Relaxed point defects in Ti4GeSi3 (P21/m)

Each is one defect in a periodic cell, named by the atoms that it adds and removes. Nearby atoms may have rearranged, and its site needn't be the most stable one. Unless it was free, the lattice is the bulk crystal's, which may come from another functional.

One interstitial C atom (CGe8Si24Ti32), relaxed in PBEsol with the lattice free:
65
Lattice="-4.9792 0 -12.9668 9.965 7.3486 12.9703 9.965 -7.3485 12.9704" pbc="T T T"
Ti 0.631 -2.921 -5.37
C 0.472 -0.919 -5.377
Ti 0.631 1.082 -5.37
Si 0.782 -0.919 -3.484
Si 0.767 2.799 -3.503
Ti 1.807 -2.769 -2.075
Ti 1.807 0.93 -2.075
Si 1.758 -0.919 -0.3
Si 1.769 2.758 -0.282
Si 3.197 -2.75 0.287
Si 3.197 0.912 0.287
Ti 5.61 -6.431 1.095
Ti 5.607 -2.756 1.099
Ti 5.607 0.917 1.099
Ti 5.61 4.592 1.095
Ti 3.156 -0.919 2.073
Ti 3.161 2.747 2.071
Ge 5.746 -4.594 2.928
Ge 5.739 -0.919 2.922
Ge 5.746 2.755 2.928
Ge 5.738 6.429 2.916
Si 4.212 -2.745 3.559
Si 4.212 0.906 3.559
Ti 6.818 -6.449 4.398
Ti 6.815 -2.748 4.417
Ti 6.815 0.91 4.417
Ti 6.818 4.611 4.398
Ti 4.333 2.764 5.334
Ti 4.368 -0.919 5.444
Si 6.749 -4.622 6.146
Si 6.749 2.783 6.146
Si 6.78 -0.919 6.178
Si 6.751 6.429 6.202
Si 8.163 -6.397 6.727
Si 8.198 -2.782 6.749
Si 8.198 0.943 6.749
Si 8.163 4.559 6.727
Ti 10.607 -2.768 7.604
Ti 10.607 0.93 7.604
Ti 8.111 -4.597 8.535
Ti 8.081 -0.919 8.513
Ti 8.111 2.758 8.535
Ti 8.224 6.429 8.476
Si 10.774 -0.919 9.396
Si 10.732 2.711 9.467
Ge 9.176 -6.399 10.044
Ge 9.179 -2.731 10.018
Ge 9.179 0.893 10.018
Ge 9.176 4.56 10.044
Ti 11.77 -2.742 10.91
Ti 11.77 0.904 10.91
Ti 9.319 6.429 11.842
Ti 9.324 -4.576 11.87
Ti 9.332 -0.919 11.871
Ti 9.324 2.737 11.87
Si 11.735 -0.919 12.692
Si 11.734 2.752 12.688
Si 13.169 -2.758 13.259
Si 13.169 0.919 13.259
Ti 13.119 -0.919 15.043
Ti 13.126 2.762 15.042
Si 14.171 -2.752 16.507
Si 14.171 0.914 16.507
Ti 14.296 -0.919 18.332
Ti 14.298 2.745 18.304
